Relaxed structures: Pm-3m LaAlO3(100) on I41/a CaMoO4(001)

4 cells of LaAlO3(100) on 2 of CaMoO4(001), with [010] along [110]; the film is strained by −2.4% and −2.4% in the plane and +2.0% along its normal. The learned potential PET-MAD placed the film on the substrate, for up to three pairs of terminations. DFT then relaxed up to 6 Å on each side of the interface, with the rest of the substrate held and the rest of the film rigid, and the same atoms of each slab alone.

The interface (20 Al, 14 Ca, 20 La, 14 Mo and 116 O atoms), relaxed in r2SCAN+rVV10:
184
Lattice="5.2092 5.2092 0 -5.2092 5.2092 0 0 0 51.84" pbc="T T F"
O -0.882 1.164 6.699
O 0.876 4.057 6.697
O -0.882 6.373 6.699
O 0.876 9.266 6.697
Mo -0.004 0.004 7.672
Ca 2.602 2.605 7.726
Mo -0.004 5.213 7.672
Ca 2.602 7.814 7.726
O -1.286 4.317 8.575
O 3.923 4.317 8.575
O -3.926 6.103 8.576
O 1.283 6.103 8.576
O -1.254 1.758 9.511
O 1.255 3.451 9.514
O -1.254 6.967 9.511
O 1.255 8.66 9.514
Ca -2.607 5.21 10.449
Ca 2.603 5.21 10.449
Mo 0 2.604 10.454
Mo 0 7.814 10.454
O 0.802 1.357 11.426
O -0.803 3.852 11.425
O 0.802 6.566 11.426
O -0.803 9.061 11.425
O -3.404 3.867 12.335
O 1.805 3.866 12.335
O -1.805 6.552 12.335
O 3.404 6.552 12.335
Ca 0 0 13.303
Mo -2.605 2.605 13.303
Mo 2.605 2.605 13.303
Ca 0 5.209 13.303
O 1.343 1.805 14.271
O -1.343 3.404 14.271
O 1.343 7.015 14.271
O -1.343 8.613 14.271
O -3.866 4.41 15.161
O 1.343 4.41 15.161
O -1.343 6.008 15.161
O 3.866 6.008 15.161
Ca 0 2.605 16.129
Mo -2.605 5.209 16.129
Mo 2.605 5.209 16.129
Ca 0 7.814 16.129
O -1.805 3.947 17.097
O 3.404 3.947 17.097
O -3.404 6.471 17.097
O 1.805 6.471 17.097
O -0.799 1.262 17.987
O 0.799 3.947 17.987
O -0.799 6.471 17.987
O 0.799 9.156 17.987
Mo 0 0 18.955
Ca -2.605 2.605 18.955
Ca 2.605 2.605 18.955
Mo 0 5.209 18.955
O -1.262 4.41 19.923
O 3.947 4.41 19.923
O -3.947 6.008 19.923
O 1.262 6.008 19.923
O -1.279 1.803 20.777
O -1.24 6.987 20.806
O 1.304 3.402 20.887
O 1.261 8.591 20.852
Ca 2.623 5.222 21.728
Mo -0.004 2.564 21.764
Ca -2.589 5.238 21.837
Mo -0.013 7.794 21.805
O 0.774 1.298 22.692
O -0.839 9.089 22.676
O -0.763 3.807 22.791
O 0.811 6.54 22.794
O 3.454 6.422 23.58
O -3.422 3.849 23.68
O -1.884 6.699 23.651
Mo 2.618 7.699 24.5
Ca -0.018 10.304 24.526
Ca -0.046 5.141 24.7
O 1.688 3.662 24.778
Mo -2.432 7.466 25.172
O -1.381 3.224 25.549
O 1.49 6.84 25.543
O -1.134 8.739 25.723
O -3.869 6.423 25.771
O -1.305 6.23 26.174
O 0.273 4.813 27.747
La 0.055 7.618 27.701
La 0.078 2.403 27.798
O 2.494 2.607 27.776
La -2.553 5.014 27.793
La 2.689 4.999 27.809
O 2.605 7.654 27.822
O 0.092 10.157 27.769
O -1.1 6.445 29.515
O -1.09 1.24 29.667
O -1.395 3.861 29.705
O 3.8 3.852 29.722
Al 0.076 4.982 29.686
O -3.688 6.148 29.683
O 1.516 6.131 29.734
Al -2.56 7.618 29.702
Al 2.648 7.61 29.697
Al 0.063 10.196 29.697
O 1.196 8.751 29.786
O 1.196 3.526 29.865
O 0.005 5.046 31.639
O -2.497 7.545 31.635
O 2.682 7.582 31.645
O 0.038 10.229 31.644
La 0.04 2.379 31.67
La -2.558 4.981 31.666
La 2.65 4.988 31.663
La 0.052 7.59 31.653
O -1.252 3.686 33.583
O 1.353 3.686 33.583
Al 0.05 4.989 33.583
O -3.856 6.291 33.583
O -1.252 6.291 33.583
O 1.353 6.291 33.583
O 3.957 6.291 33.583
Al -2.554 7.593 33.583
Al 2.655 7.593 33.583
O -1.252 8.896 33.583
O 1.353 8.896 33.583
Al 0.05 10.198 33.583
La 0.05 2.384 35.507
La -2.554 4.989 35.507
O 0.05 4.989 35.507
La 2.655 4.989 35.507
O -2.554 7.593 35.507
La 0.051 7.593 35.507
O 2.655 7.593 35.507
O 0.05 10.198 35.507
O -1.252 3.686 37.431
O 1.353 3.686 37.431
Al 0.05 4.989 37.431
O -3.856 6.291 37.431
O -1.252 6.291 37.431
O 1.353 6.291 37.431
O 3.957 6.291 37.431
Al -2.554 7.593 37.431
Al 2.655 7.593 37.431
O -1.252 8.896 37.431
O 1.353 8.896 37.431
Al 0.05 10.198 37.431
La 0.05 2.384 39.356
La -2.554 4.989 39.356
O 0.05 4.989 39.356
La 2.655 4.989 39.356
O -2.554 7.593 39.356
La 0.051 7.593 39.356
O 2.655 7.593 39.356
O 0.05 10.198 39.356
O -1.254 6.288 41.161
O 3.956 6.289 41.23
Al 2.662 7.584 41.25
O -1.246 3.673 41.27
Al 0.036 5.002 41.272
O -3.868 6.296 41.27
O 1.364 6.284 41.27
Al -2.541 7.578 41.272
O -1.258 8.905 41.27
O 1.352 8.893 41.296
Al 0.042 10.204 41.25
O 1.352 3.684 41.368
La 0.017 2.352 43.205
La -2.604 4.941 43.201
La 2.691 5.026 43.207
O -0.086 5.122 43.196
O -2.418 7.455 43.197
O 2.698 7.549 43.191
La 0.101 7.645 43.203
O 0.008 10.239 43.191
O 1.352 3.686 44.87
Al 0.152 4.887 44.986
Al -2.657 7.696 44.987
O 1.352 8.895 44.984
O -1.295 3.872 45.144
O -3.671 6.247 45.144
O 1.168 6.333 45.143
O 3.957 6.291 45.115
Al 2.636 7.612 45.075
O -1.21 8.711 45.144
Al 0.069 10.179 45.076

The strained slab of Pm-3m LaAlO3(100) alone (20 Al, 20 La and 60 O atoms), relaxed in r2SCAN+rVV10:
100
Lattice="5.2092 5.2092 0 -5.2092 5.2092 0 0 0 32" pbc="T T F"
O -1.227 6.283 6.577
La -2.428 5.082 7.933
La 0 7.51 7.888
O 2.644 7.557 7.94
O 0.047 10.154 7.94
O 2.446 2.6 8.109
O 0.299 4.747 8.109
La 0.089 2.389 8.23
La 2.68 4.981 8.192
O -1.11 6.401 9.79
O -1.373 3.788 9.939
O -3.722 6.138 9.939
Al 2.633 7.599 9.934
Al 0.088 10.143 9.934
O -1.119 1.182 9.953
Al 0.071 4.958 9.995
O 1.51 6.128 10.015
Al -2.552 7.581 9.995
O 1.216 8.726 10.037
O -1.382 9.02 10.015
O 1.223 3.524 10.231
La -2.564 4.946 11.927
O -0.015 5.028 11.916
La 2.663 4.963 11.947
O -2.482 7.495 11.916
La 0.059 7.569 11.921
O 2.686 7.56 11.919
O 0.05 10.196 11.919
La 0.037 2.338 11.969
O -1.249 3.656 13.86
O 1.356 3.656 13.86
Al 0.054 4.959 13.86
O -3.853 6.261 13.86
O -1.249 6.261 13.86
O 1.356 6.261 13.86
O 3.96 6.261 13.86
Al -2.551 7.563 13.86
Al 2.658 7.563 13.86
O -1.249 8.866 13.86
O 1.356 8.866 13.86
Al 0.053 10.168 13.86
La 0.054 2.354 15.784
La -2.551 4.959 15.784
O 0.054 4.959 15.784
La 2.658 4.959 15.784
O -2.551 7.563 15.784
La 0.054 7.563 15.784
O 2.658 7.563 15.784
O 0.053 10.168 15.784
O -1.249 3.656 17.709
O 1.356 3.656 17.709
Al 0.054 4.959 17.709
O -3.853 6.261 17.709
O -1.249 6.261 17.709
O 1.356 6.261 17.709
O 3.96 6.261 17.709
Al -2.551 7.563 17.709
Al 2.658 7.563 17.709
O -1.249 8.866 17.709
O 1.356 8.866 17.709
Al 0.053 10.168 17.709
La 0.054 2.354 19.633
La -2.551 4.959 19.633
O 0.054 4.959 19.633
La 2.658 4.959 19.633
O -2.551 7.563 19.633
La 0.054 7.563 19.633
O 2.658 7.563 19.633
O 0.053 10.168 19.633
O -1.251 6.258 21.438
O -1.243 3.643 21.547
Al 0.039 4.972 21.549
O -3.865 6.266 21.547
O 1.367 6.254 21.547
O 3.959 6.259 21.507
Al -2.538 7.548 21.549
Al 2.665 7.554 21.527
O -1.256 8.875 21.547
Al 0.045 10.174 21.527
O 1.355 3.655 21.646
O 1.355 8.863 21.573
La 0.02 2.323 23.482
La -2.601 4.911 23.479
La 2.693 4.996 23.485
O -0.083 5.093 23.474
O -2.415 7.425 23.474
O 2.7 7.519 23.468
La 0.104 7.615 23.48
O 0.011 10.209 23.468
O 1.355 3.656 25.148
Al 0.155 4.857 25.264
Al -2.654 7.666 25.264
O 1.355 8.865 25.261
O -1.292 3.842 25.421
O -3.668 6.218 25.422
O 1.171 6.303 25.42
O 3.96 6.261 25.393
Al 2.639 7.582 25.352
O -1.207 8.682 25.422
Al 0.072 10.149 25.353

The interface (20 Al, 14 Ca, 20 La, 14 Mo and 116 O atoms), relaxed in r2SCAN+rVV10:
184
Lattice="5.2092 5.2092 0 -5.2092 5.2092 0 0 0 53.76" pbc="T T F"
O -0.882 1.164 7.158
O 0.876 4.057 7.156
O -0.882 6.373 7.158
O 0.876 9.266 7.156
Mo -0.004 0.004 8.131
Mo -0.004 5.213 8.131
Ca 2.602 2.605 8.184
Ca 2.602 7.814 8.184
O -1.286 4.317 9.034
O 3.923 4.317 9.034
O -3.926 6.103 9.035
O 1.283 6.103 9.035
O -1.254 1.758 9.97
O 1.255 3.451 9.973
O -1.254 6.967 9.97
O 1.255 8.66 9.973
Mo 0 2.604 10.912
Ca -2.607 5.21 10.908
Ca 2.603 5.21 10.908
Mo 0 7.814 10.912
O 0.802 1.357 11.884
O -0.803 3.852 11.884
O 0.802 6.566 11.884
O -0.803 9.061 11.884
O -3.404 3.867 12.793
O 1.805 3.866 12.793
O -1.805 6.552 12.793
O 3.404 6.552 12.793
Ca 0 0 13.761
Mo -2.605 2.605 13.761
Mo 2.605 2.605 13.761
Ca 0 5.209 13.761
O 1.343 1.805 14.729
O -1.343 3.404 14.729
O 1.343 7.015 14.729
O -1.343 8.613 14.729
O -3.866 4.41 15.619
O 1.343 4.41 15.619
O -1.343 6.008 15.619
O 3.866 6.008 15.619
Ca 0 2.605 16.587
Mo -2.605 5.209 16.587
Mo 2.605 5.209 16.587
Ca 0 7.814 16.587
O -1.805 3.947 17.555
O 3.404 3.947 17.555
O -3.404 6.471 17.555
O 1.805 6.471 17.555
O -0.799 1.262 18.446
O 0.799 3.947 18.446
O -0.799 6.471 18.446
O 0.799 9.156 18.446
Mo 0 0 19.413
Ca -2.605 2.605 19.413
Ca 2.605 2.605 19.413
Mo 0 5.209 19.413
O -1.262 4.41 20.381
O 3.947 4.41 20.381
O -3.947 6.008 20.381
O 1.262 6.008 20.381
O -1.223 1.794 21.264
O 1.225 3.413 21.265
O -1.241 6.999 21.285
O 1.244 8.627 21.286
Ca -2.603 5.207 22.245
Ca 2.606 5.207 22.211
Mo 0.002 2.602 22.262
Mo 0.002 7.811 22.259
O 0.885 1.377 23.216
O -0.879 3.829 23.216
O 0.868 6.589 23.222
O -0.862 9.034 23.222
O 1.692 3.892 24
O 3.526 6.523 23.991
O -3.489 3.892 24.119
O -1.714 6.521 24.112
Mo 2.583 2.632 24.9
Mo 2.636 7.778 24.899
Ca 0 0.022 25.161
Ca 0.006 5.181 25.161
O 1.41 1.822 25.949
O -1.395 3.373 25.947
O 1.534 6.854 25.913
O -1.515 8.756 25.913
O -0.042 0.19 27.472
O 0.062 4.999 27.472
Al 3.884 3.896 27.863
Al -1.394 3.979 27.853
O -2.594 5.196 27.945
Al -3.792 6.415 27.854
Al 1.351 6.498 27.863
O 2.616 5.196 28.014
O 0.013 7.803 27.956
O -2.474 2.56 28.129
O 2.501 2.622 28.129
O 1.071 1.277 29.693
O -1.046 3.907 29.692
La -1.28 6.538 29.743
La 1.304 9.065 29.743
La 1.374 3.935 29.795
O 1.182 6.424 29.786
La 3.861 6.46 29.795
O -1.157 9.179 29.786
O -2.604 2.608 31.613
O -2.584 5.204 31.593
O -2.596 7.8 31.614
Al -1.265 3.898 31.689
O 2.625 5.204 31.698
Al -3.919 6.494 31.689
Al 1.29 6.493 31.715
O 0.004 7.792 31.738
Al -1.265 9.108 31.715
O 0.004 2.583 31.76
O -5.178 5.183 31.789
O 0.011 5.192 31.79
La -1.289 1.289 33.629
La -3.894 3.893 33.629
O -1.289 3.893 33.629
La 1.315 3.893 33.629
O -3.894 6.498 33.629
La -1.29 6.498 33.629
O 1.315 6.498 33.629
O -1.29 9.102 33.629
O -2.592 2.591 35.553
O 0.013 2.591 35.553
Al -1.289 3.893 35.553
O -5.196 5.196 35.553
O -2.592 5.196 35.553
O 0.013 5.196 35.553
O 2.617 5.196 35.553
Al -3.894 6.498 35.553
Al 1.315 6.498 35.553
O -2.592 7.8 35.553
O 0.013 7.8 35.553
Al -1.29 9.102 35.553
La -1.289 1.289 37.477
La -3.894 3.893 37.477
O -1.289 3.893 37.477
La 1.315 3.893 37.477
O -3.894 6.498 37.477
La -1.29 6.498 37.477
O 1.315 6.498 37.477
O -1.29 9.102 37.477
O -2.592 2.591 39.402
O 0.013 2.591 39.402
Al -1.289 3.893 39.402
O -5.196 5.196 39.402
O -2.592 5.196 39.402
O 0.013 5.196 39.402
O 2.617 5.196 39.402
Al -3.894 6.498 39.402
Al 1.315 6.498 39.402
O -2.592 7.8 39.402
O 0.013 7.8 39.402
Al -1.29 9.102 39.402
O 1.246 1.357 41.322
O -1.222 3.824 41.322
La 1.332 3.91 41.327
La -1.274 6.515 41.306
O 1.294 6.519 41.319
La 3.908 6.487 41.327
O -1.269 9.082 41.319
La 1.304 9.093 41.305
O -2.597 5.189 43
Al -1.296 3.9 43.232
O 2.611 5.189 43.165
Al -3.886 6.491 43.232
Al 3.892 3.922 43.3
O 0.002 5.212 43.252
Al 1.343 6.47 43.3
O -2.575 7.788 43.251
O 0.016 7.804 43.281
O 2.613 7.8 43.254
O 0.014 10.399 43.253
O 0.019 2.596 43.443
La -3.88 3.909 45.002
La -1.3 6.489 45.004
O -1.514 4.119 45.12
O -3.668 6.274 45.12
La -1.186 1.396 45.308
La 1.217 3.799 45.309
O 1.317 6.497 45.281
O -1.291 9.106 45.28
O 0.017 2.598 46.653

The strained slab of Pm-3m LaAlO3(100) alone (20 Al, 20 La and 60 O atoms), relaxed in r2SCAN+rVV10:
100
Lattice="5.2092 5.2092 0 -5.2092 5.2092 0 0 0 32" pbc="T T F"
O -0.027 0.173 6.574
O -2.401 2.547 6.574
O 2.43 2.628 6.574
Al 3.903 3.909 6.641
O 0.055 5.003 6.574
Al 1.334 6.477 6.641
O 0.014 7.798 6.609
Al -1.392 3.994 6.727
O 2.618 5.193 6.748
Al -3.789 6.391 6.727
O -2.591 5.192 6.86
O 1.174 1.428 8.518
O -1.145 3.748 8.518
La 1.362 3.936 8.514
La 3.875 6.45 8.514
La -1.256 6.527 8.511
O 1.272 6.539 8.528
O -1.244 9.055 8.528
La 1.284 9.068 8.512
O -2.589 5.194 10.342
O 2.62 5.194 10.427
Al 1.301 1.301 10.454
Al -1.272 3.875 10.454
O 0.008 5.202 10.453
Al 1.309 6.502 10.476
O -2.581 7.791 10.453
O 0.012 7.795 10.495
O 2.605 7.807 10.453
Al -1.281 9.092 10.476
O 0.024 10.388 10.453
O 0.012 2.586 10.566
O -1.288 3.89 12.383
La 1.316 3.89 12.383
O -3.893 6.495 12.383
La -1.288 6.495 12.383
O 1.316 6.495 12.383
La 3.921 6.495 12.383
O -1.288 9.1 12.383
La 1.316 9.1 12.383
O 0.014 2.588 14.307
Al -1.288 3.89 14.307
O -2.591 5.193 14.307
O 0.014 5.193 14.307
O 2.619 5.193 14.307
Al -3.893 6.495 14.307
Al 1.316 6.495 14.307
O -2.591 7.797 14.307
O 0.014 7.797 14.307
O 2.619 7.797 14.307
Al -1.288 9.1 14.307
O 0.014 10.402 14.307
O -1.288 3.89 16.231
La 1.316 3.89 16.231
O -3.893 6.495 16.231
La -1.288 6.495 16.231
O 1.316 6.495 16.231
La 3.921 6.495 16.231
O -1.288 9.1 16.231
La 1.316 9.1 16.231
O 0.014 2.588 18.156
Al -1.288 3.89 18.156
O -2.591 5.193 18.156
O 0.014 5.193 18.156
O 2.619 5.193 18.156
Al -3.893 6.495 18.156
Al 1.316 6.495 18.156
O -2.591 7.797 18.156
O 0.014 7.797 18.156
O 2.619 7.797 18.156
Al -1.288 9.1 18.156
O 0.014 10.402 18.156
O 1.248 1.354 20.076
O -1.22 3.821 20.076
La 1.333 3.908 20.082
La -1.273 6.512 20.061
O 1.295 6.516 20.073
La 3.909 6.484 20.081
O -1.267 9.079 20.073
La 1.306 9.09 20.059
O -2.596 5.186 21.754
O 2.612 5.186 21.919
Al -1.294 3.897 21.986
O 0.003 5.209 22.006
Al -3.885 6.488 21.986
O -2.573 7.785 22.005
O 0.017 7.801 22.035
O 2.614 7.797 22.008
O 0.015 10.396 22.007
Al 3.893 3.919 22.054
Al 1.345 6.467 22.054
O 0.02 2.593 22.197
La -3.878 3.906 23.756
La -1.299 6.487 23.758
O -1.513 4.116 23.875
O -3.667 6.271 23.874
O 1.318 6.494 24.035
O -1.29 9.103 24.034
La -1.185 1.393 24.062
La 1.218 3.796 24.063
O 0.018 2.595 25.407

The interface (20 Al, 14 Ca, 20 La, 14 Mo and 116 O atoms), relaxed in r2SCAN+rVV10:
184
Lattice="5.2092 5.2092 0 -5.2092 5.2092 0 0 0 53.76" pbc="T T F"
O -0.882 1.164 6.78
O 0.876 4.057 6.779
O -0.882 6.373 6.78
O 0.876 9.266 6.779
Mo -0.004 0.004 7.754
Ca 2.602 2.605 7.807
Mo -0.004 5.213 7.754
Ca 2.602 7.814 7.807
O -1.286 4.317 8.656
O 3.923 4.317 8.656
O -3.926 6.103 8.657
O 1.283 6.103 8.657
O -1.254 1.758 9.593
O 1.255 3.451 9.595
O -1.254 6.967 9.593
O 1.255 8.66 9.595
Mo 0 2.604 10.535
Ca -2.607 5.21 10.53
Ca 2.603 5.21 10.53
Mo 0 7.814 10.535
O 0.802 1.357 11.507
O -0.803 3.852 11.506
O 0.802 6.566 11.507
O -0.803 9.061 11.506
O -3.404 3.867 12.416
O 1.805 3.866 12.416
O -1.805 6.552 12.416
O 3.404 6.552 12.416
Ca 0 0 13.384
Mo -2.605 2.605 13.384
Mo 2.605 2.605 13.384
Ca 0 5.209 13.384
O 1.343 1.805 14.352
O -1.343 3.404 14.352
O 1.343 7.015 14.352
O -1.343 8.613 14.352
O -3.866 4.41 15.242
O 1.343 4.41 15.242
O -1.343 6.008 15.242
O 3.866 6.008 15.242
Ca 0 2.605 16.21
Mo -2.605 5.209 16.21
Mo 2.605 5.209 16.21
Ca 0 7.814 16.21
O -1.805 3.947 17.178
O 3.404 3.947 17.178
O -3.404 6.471 17.178
O 1.805 6.471 17.178
O -0.799 1.262 18.068
O 0.799 3.947 18.068
O -0.799 6.471 18.068
O 0.799 9.156 18.068
Mo 0 0 19.036
Ca -2.605 2.605 19.036
Ca 2.605 2.605 19.036
Mo 0 5.209 19.036
O -1.262 4.41 20.004
O 3.947 4.41 20.004
O -3.947 6.008 20.004
O 1.262 6.008 20.004
O -1.228 6.996 20.848
O -1.261 1.807 20.936
O 1.267 3.425 20.89
O 1.232 8.61 20.896
Ca -2.631 5.167 21.845
Mo 0.014 2.628 21.864
Ca 2.628 5.237 21.881
Mo -0.011 7.789 21.862
O 0.837 1.393 22.835
O -0.82 3.864 22.83
O 0.882 6.561 22.807
O -0.857 9.048 22.797
O -1.68 6.473 23.526
O 1.773 3.957 23.73
O -3.503 3.86 23.754
O 3.471 6.657 24.006
Ca 0.044 5.223 24.524
Mo -2.534 7.77 24.461
Mo -2.67 2.717 24.835
Ca -5.205 5.21 24.807
O 1.6 1.692 25.502
O -1.27 8.422 25.462
O -1.598 3.762 25.8
O 1.333 7.025 25.786
O -4.646 4.745 26.868
O -2.438 7.747 27.844
La -2.774 5.495 27.882
La -0.175 8.058 27.883
O -3.953 4.019 29.515
O -1.404 4.099 29.54
O 1.265 6.666 29.547
Al 2.514 2.799 29.634
O 1.312 1.338 29.77
Al -2.594 2.702 29.844
O 3.929 4.045 29.767
O -1.256 6.611 29.778
Al -0.067 0.169 29.904
O 1.239 4.024 29.92
Al 0.012 5.296 29.873
O -1.305 1.459 29.96
La 2.584 5.3 31.635
La 0.012 2.728 31.659
O 2.604 2.713 31.683
O -2.709 2.814 31.666
O -5.156 5.258 31.719
O -0.027 5.342 31.71
La -2.616 5.372 31.687
La -0.064 7.923 31.676
Al -0.013 0.118 33.633
O 1.162 1.553 33.61
Al -2.629 2.735 33.618
Al 2.586 2.733 33.626
O -1.193 3.904 33.605
O 1.411 4.155 33.63
Al -0.012 5.33 33.635
O -1.441 6.514 33.624
O 3.764 6.514 33.575
O 1.16 6.761 33.612
O -1.198 9.116 33.62
O -3.793 4.161 33.673
O -0.016 0.125 35.553
O -2.621 2.729 35.553
La -0.016 2.729 35.553
O 2.588 2.729 35.553
La -2.621 5.334 35.553
O -0.016 5.334 35.553
La 2.588 5.334 35.553
La -0.016 7.939 35.553
Al -0.016 0.125 37.477
O -1.319 1.427 37.477
O 1.286 1.427 37.477
Al -2.621 2.729 37.477
Al 2.588 2.729 37.477
O -3.923 4.032 37.477
O -1.319 4.032 37.477
O 1.286 4.032 37.477
O 3.891 4.032 37.477
Al -0.016 5.334 37.477
O -1.319 6.636 37.477
O 1.286 6.636 37.477
O -0.016 0.125 39.401
O -2.621 2.729 39.401
La -0.016 2.729 39.401
O 2.588 2.729 39.401
La -2.621 5.334 39.401
O -0.016 5.334 39.401
La 2.588 5.334 39.401
La -0.016 7.939 39.401
Al -0.016 0.125 41.326
O -1.319 1.427 41.326
O 1.286 1.427 41.326
Al -2.621 2.729 41.326
Al 2.588 2.729 41.326
O -3.923 4.032 41.326
O -1.319 4.032 41.326
O 1.286 4.032 41.326
O 3.891 4.032 41.326
Al -0.016 5.334 41.326
O -1.319 6.636 41.326
O 1.286 6.636 41.326
O -0.057 0.165 43.25
O -2.585 2.694 43.237
La -0.049 2.764 43.242
O 2.548 2.77 43.25
O 0.02 5.299 43.237
La 2.555 5.368 43.242
La -2.59 5.305 43.275
La 0.015 7.91 43.274
O -3.943 4.051 44.966
O -1.337 6.657 44.966
Al 0.019 0.088 45.082
Al 2.623 2.693 45.081
O -1.277 3.991 45.105
O 1.329 6.593 45.105
O -1.275 1.386 45.244
O 1.327 3.99 45.244
Al -2.708 2.817 45.257
Al -0.103 5.422 45.257
O 1.25 1.463 45.495
O 3.852 4.07 45.496
La -0.232 2.95 46.936
La 2.373 5.555 46.937
O -2.46 2.568 47.133
O 0.144 5.173 47.132

The strained slab of Pm-3m LaAlO3(100) alone (20 Al, 20 La and 60 O atoms), relaxed in r2SCAN+rVV10:
100
Lattice="5.2092 5.2092 0 -5.2092 5.2092 0 0 0 33.6" pbc="T T F"
O -5.028 5.121 7.104
O -2.424 7.725 7.104
La -2.799 5.496 7.343
La -0.194 8.101 7.343
O -1.364 4.061 8.802
O 1.241 6.666 8.802
Al -0.093 0.186 8.982
Al 2.512 2.79 8.982
O -3.873 3.966 9.021
O -1.269 6.571 9.021
O 1.338 1.359 9.135
O 3.943 3.964 9.135
Al -2.578 2.671 9.189
Al 0.027 5.275 9.189
O -1.331 1.424 9.263
O 1.273 4.029 9.263
O 0.029 0.064 11.013
O -2.649 2.741 11.014
La 0.024 2.673 10.987
O 2.633 2.668 11.013
La -2.64 5.338 11.03
O -0.044 5.346 11.014
La 2.629 5.278 10.987
La -0.036 7.942 11.03
Al -0.006 0.099 12.944
O -1.307 1.4 12.934
O 1.296 1.402 12.934
Al -2.61 2.703 12.943
Al 2.598 2.704 12.944
O -1.307 4.004 12.932
O 1.297 4.005 12.934
O 3.9 4.006 12.934
Al -0.005 5.307 12.943
O 1.298 6.609 12.932
O -3.914 4.006 12.968
O -1.309 6.611 12.968
O -0.006 0.099 14.867
O -2.61 2.703 14.867
La -0.006 2.703 14.867
O 2.599 2.703 14.867
La -2.61 5.308 14.867
O -0.006 5.308 14.867
La 2.599 5.308 14.867
La -0.006 7.912 14.867
Al -0.006 0.099 16.791
O -1.308 1.401 16.791
O 1.297 1.401 16.791
Al -2.61 2.703 16.791
Al 2.599 2.703 16.791
O -3.913 4.005 16.791
O -1.308 4.005 16.791
O 1.297 4.005 16.791
O 3.901 4.005 16.791
Al -0.006 5.308 16.791
O -1.308 6.61 16.791
O 1.297 6.61 16.791
O -0.006 0.099 18.715
O -2.61 2.703 18.715
La -0.006 2.703 18.715
O 2.599 2.703 18.715
La -2.61 5.308 18.715
O -0.006 5.308 18.715
La 2.599 5.308 18.715
La -0.006 7.912 18.715
Al -0.006 0.099 20.64
O -1.308 1.401 20.64
O 1.297 1.401 20.64
Al -2.61 2.703 20.64
Al 2.599 2.703 20.64
O -3.913 4.005 20.64
O -1.308 4.005 20.64
O 1.297 4.005 20.64
O 3.901 4.005 20.64
Al -0.006 5.308 20.64
O -1.308 6.61 20.64
O 1.297 6.61 20.64
O -0.046 0.138 22.564
O -2.574 2.668 22.551
La -0.039 2.737 22.556
O 2.559 2.743 22.564
La -2.579 5.279 22.59
O 0.031 5.272 22.551
La 2.566 5.342 22.556
La 0.025 7.883 22.588
O -3.932 4.025 24.28
O -1.326 6.631 24.28
Al 0.029 0.062 24.396
Al 2.634 2.667 24.396
O -1.266 3.964 24.42
O 1.34 6.567 24.42
O -1.265 1.36 24.558
Al -2.698 2.791 24.571
O 1.338 3.963 24.558
Al -0.093 5.396 24.571
O 1.26 1.437 24.809
O 3.863 4.044 24.81
La -0.221 2.924 26.25
La 2.383 5.529 26.251
O -2.45 2.542 26.447
O 0.155 5.146 26.446
